Relaxed structures: Fm-3m Al(111) on R-3m RbYS2(10-14)

16 cells of Al(111) on 3 of RbYS2(10-14), with [2-1-1] along [3-2-1-1]; the film is strained by +0.8% and −1.8% in the plane and +0.6% along its normal. The learned potential PET-MAD placed the film on the substrate, for up to three pairs of terminations. DFT then relaxed up to 6 Å on each side of the interface, with the rest of the substrate held and the rest of the film rigid, and the same atoms of each slab alone.

The interface (Al96Rb21S42Y21), relaxed in r2SCAN+rVV10:
180
Lattice="4.0475 8.9362 0 -8.095 8.9362 0 0 0 46.08" pbc="T T F"
Rb -4.042 6.787 6.61
Rb 0.006 6.787 6.61
Rb -4.042 15.723 6.61
S -6.069 9.468 6.651
S -2.022 9.468 6.651
S 2.026 9.468 6.651
Y 0 2.256 7.086
S -2.022 4.167 7.075
Y -4.048 11.192 7.086
Y 0 11.192 7.086
S -6.07 13.103 7.075
S -2.022 13.103 7.075
S 0 2.355 9.725
S -4.047 11.291 9.725
S 0 11.291 9.725
Y -2.024 4.265 9.834
Rb -6.069 8.656 9.826
Rb -2.022 8.656 9.826
Rb 2.026 8.656 9.826
Y -6.072 13.201 9.834
Y -2.024 13.201 9.834
S -4.048 6.103 10.047
S 0 6.103 10.047
S -4.048 15.039 10.047
S -2.024 4.202 12.614
S -6.071 13.138 12.614
S -2.024 13.138 12.614
Rb 0 1.603 12.838
Y -4.047 6.071 12.838
Y 0 6.071 12.838
Rb -4.047 10.54 12.838
Rb 0 10.54 12.838
Y -4.048 15.008 12.838
S -6.071 7.941 13.062
S -2.024 7.941 13.062
S 2.024 7.941 13.062
S -4.048 6.035 15.602
S 0 6.035 15.602
S -4.047 14.971 15.602
Rb -2.024 3.437 15.826
Y -6.071 7.905 15.826
Y -2.024 7.905 15.826
Y 2.024 7.905 15.826
Rb -6.071 12.373 15.826
Rb -2.024 12.373 15.826
S 0 0.838 16.05
S -4.047 9.774 16.05
S 0 9.774 16.05
S -6.071 7.868 18.59
S -2.024 7.868 18.59
S 2.024 7.868 18.59
Y 0 0.802 18.814
Rb -4.048 5.27 18.814
Rb 0 5.27 18.814
Y -4.047 9.738 18.814
Y 0 9.738 18.814
Rb -4.047 14.206 18.814
S -2.024 2.671 19.037
S -6.071 11.607 19.037
S -2.024 11.607 19.037
S 0.018 0.756 21.569
S -4.043 9.696 21.558
S 0.001 9.679 21.568
Y -2.013 2.601 21.778
Rb -6.055 7.102 21.795
Rb -2.029 7.091 21.832
Rb 2.038 7.103 21.806
Y -6.057 11.568 21.79
Y -2.02 11.556 21.773
S -4.034 4.483 21.995
S 0.004 4.5 22.05
S -4.029 13.449 22.053
S -2.01 2.518 24.506
S -6.031 11.51 24.52
S -2.013 11.495 24.497
Rb -3.984 8.974 24.73
Y 0.01 13.273 24.699
Y 0.006 4.335 24.767
Rb -8.049 8.937 24.795
Rb -0.013 8.899 24.786
Y -4.003 13.316 24.789
S 2.05 6.25 24.979
S -1.907 15.246 24.973
S -2.056 6.168 25.054
Al 2.132 6.188 27.342
Al -5.343 6.645 27.302
Al -2.562 5.728 27.419
Al -2.376 2.854 27.871
Al -5.695 12.279 27.908
Al 0.122 1.697 28.029
Al -0.101 4.513 28.024
Al 1.911 8.964 28.042
Al -5.473 9.453 28.018
Al -3.165 11.174 27.951
Al -0.832 12.922 27.953
Al -3.484 13.957 28.027
Al -0.333 7.306 28.086
Al -2.907 8.381 28.051
Al -0.639 10.107 28.053
Al -3.698 16.723 28.103
Al -3.298 4.164 30.228
Al -0.783 3.03 30.289
Al 1.518 4.717 30.275
Al -1.04 5.807 30.307
Al -3.566 6.889 30.256
Al 1.267 7.466 30.327
Al -6.073 8.013 30.318
Al -1.286 8.603 30.347
Al 3.517 9.157 30.339
Al -3.827 9.706 30.315
Al 0.986 10.301 30.325
Al -6.347 10.842 30.323
Al -1.548 11.415 30.308
Al -4.078 12.501 30.281
Al -1.766 14.215 30.259
Al -4.335 15.28 30.337
Al 0.83 3.212 32.635
Al -1.699 4.329 32.635
Al -4.229 5.446 32.635
Al 0.577 6.005 32.635
Al -1.952 7.122 32.635
Al 2.854 7.68 32.635
Al -4.482 8.239 32.635
Al 0.324 8.797 32.635
Al -7.012 9.356 32.635
Al -2.205 9.914 32.635
Al 2.601 10.473 32.635
Al -4.735 11.031 32.635
Al 0.071 11.59 32.635
Al -2.458 12.707 32.635
Al -4.988 13.824 32.635
Al -2.711 15.5 32.635
Al 0.156 1.723 34.945
Al -2.374 2.84 34.945
Al -0.097 4.515 34.945
Al -2.627 5.633 34.945
Al 2.179 6.191 34.945
Al -5.157 6.75 34.945
Al -0.35 7.308 34.945
Al -2.88 8.425 34.945
Al 1.926 8.983 34.945
Al -5.41 9.542 34.945
Al -0.603 10.101 34.945
Al -3.133 11.218 34.945
Al -5.663 12.335 34.945
Al -0.856 12.893 34.945
Al -3.386 14.01 34.945
Al -3.639 16.803 34.945
Al -0.766 3.038 37.249
Al -3.295 4.155 37.249
Al 1.511 4.714 37.249
Al -1.019 5.831 37.249
Al -3.548 6.948 37.249
Al 1.258 7.507 37.249
Al -6.078 8.065 37.249
Al -1.272 8.624 37.249
Al 3.535 9.182 37.249
Al -3.801 9.741 37.249
Al 1.005 10.299 37.249
Al -6.331 10.858 37.249
Al -1.525 11.416 37.249
Al -4.054 12.533 37.249
Al -1.778 14.209 37.249
Al -4.307 15.326 37.249
Al 0.84 3.231 39.575
Al -1.69 4.348 39.575
Al -4.22 5.465 39.575
Al 0.587 6.023 39.575
Al -1.943 7.14 39.575
Al 2.864 7.699 39.575
Al -4.473 8.257 39.575
Al 0.334 8.816 39.575
Al -7.002 9.374 39.575
Al -2.196 9.933 39.575
Al 2.611 10.491 39.575
Al -4.726 11.05 39.575
Al 0.081 11.608 39.575
Al -2.449 12.725 39.575
Al -4.978 13.842 39.575
Al -2.702 15.518 39.575

The strained slab of Fm-3m Al(111) alone (Al96), relaxed in r2SCAN+rVV10:
96
Lattice="4.0475 8.9362 0 -8.095 8.9362 0 0 0 25.6" pbc="T T F"
Al 0.153 1.684 7.017
Al -2.376 2.801 7.017
Al -0.1 4.477 7.017
Al -2.629 5.594 7.016
Al 2.178 6.152 7.015
Al -5.159 6.71 7.017
Al -0.352 7.269 7.017
Al -2.882 8.386 7.017
Al 1.924 8.945 7.017
Al -5.412 9.503 7.017
Al -0.605 10.062 7.017
Al -3.135 11.179 7.017
Al -5.665 12.296 7.017
Al -0.858 12.854 7.017
Al -3.388 13.971 7.017
Al -3.641 16.764 7.017
Al -0.766 2.999 9.341
Al -3.295 4.115 9.341
Al 1.511 4.674 9.341
Al -1.019 5.791 9.341
Al -3.548 6.908 9.341
Al 1.258 7.466 9.342
Al -6.078 8.025 9.342
Al -1.272 8.584 9.341
Al 3.534 9.142 9.342
Al -3.802 9.701 9.341
Al 1.005 10.259 9.341
Al -6.331 10.818 9.342
Al -1.525 11.377 9.341
Al -4.054 12.493 9.341
Al -1.778 14.169 9.341
Al -4.307 15.286 9.342
Al 0.835 3.203 11.645
Al -1.695 4.321 11.645
Al -4.224 5.438 11.645
Al 0.582 5.996 11.645
Al -1.948 7.113 11.645
Al 2.859 7.671 11.645
Al -4.478 8.23 11.645
Al 0.329 8.789 11.645
Al -7.007 9.347 11.645
Al -2.201 9.906 11.645
Al 2.606 10.464 11.645
Al -4.731 11.023 11.645
Al 0.076 11.581 11.645
Al -2.454 12.698 11.645
Al -4.983 13.815 11.645
Al -2.707 15.491 11.645
Al 0.16 1.714 13.955
Al -2.369 2.831 13.955
Al -0.093 4.507 13.955
Al -2.622 5.624 13.955
Al 2.184 6.182 13.955
Al -5.152 6.741 13.955
Al -0.346 7.299 13.955
Al -2.875 8.416 13.955
Al 1.931 8.975 13.955
Al -5.405 9.533 13.955
Al -0.599 10.092 13.955
Al -3.128 11.209 13.955
Al -5.658 12.326 13.955
Al -0.852 12.884 13.955
Al -3.381 14.001 13.955
Al -3.634 16.794 13.955
Al -0.761 3.03 16.259
Al -3.291 4.147 16.259
Al 1.516 4.705 16.259
Al -1.014 5.822 16.259
Al -3.544 6.939 16.259
Al 1.262 7.498 16.259
Al -6.073 8.056 16.259
Al -1.267 8.615 16.259
Al 3.539 9.173 16.259
Al -3.797 9.732 16.259
Al 1.01 10.29 16.259
Al -6.326 10.849 16.259
Al -1.52 11.407 16.259
Al -4.05 12.524 16.259
Al -1.773 14.2 16.259
Al -4.303 15.317 16.259
Al 0.844 3.222 18.585
Al -1.685 4.339 18.585
Al -4.215 5.456 18.585
Al 0.591 6.014 18.585
Al -1.938 7.131 18.585
Al 2.868 7.69 18.585
Al -4.468 8.248 18.585
Al 0.339 8.807 18.585
Al -6.998 9.365 18.585
Al -2.191 9.924 18.585
Al 2.615 10.482 18.585
Al -4.721 11.041 18.585
Al 0.086 11.6 18.585
Al -2.444 12.717 18.585
Al -4.974 13.834 18.585
Al -2.697 15.509 18.585
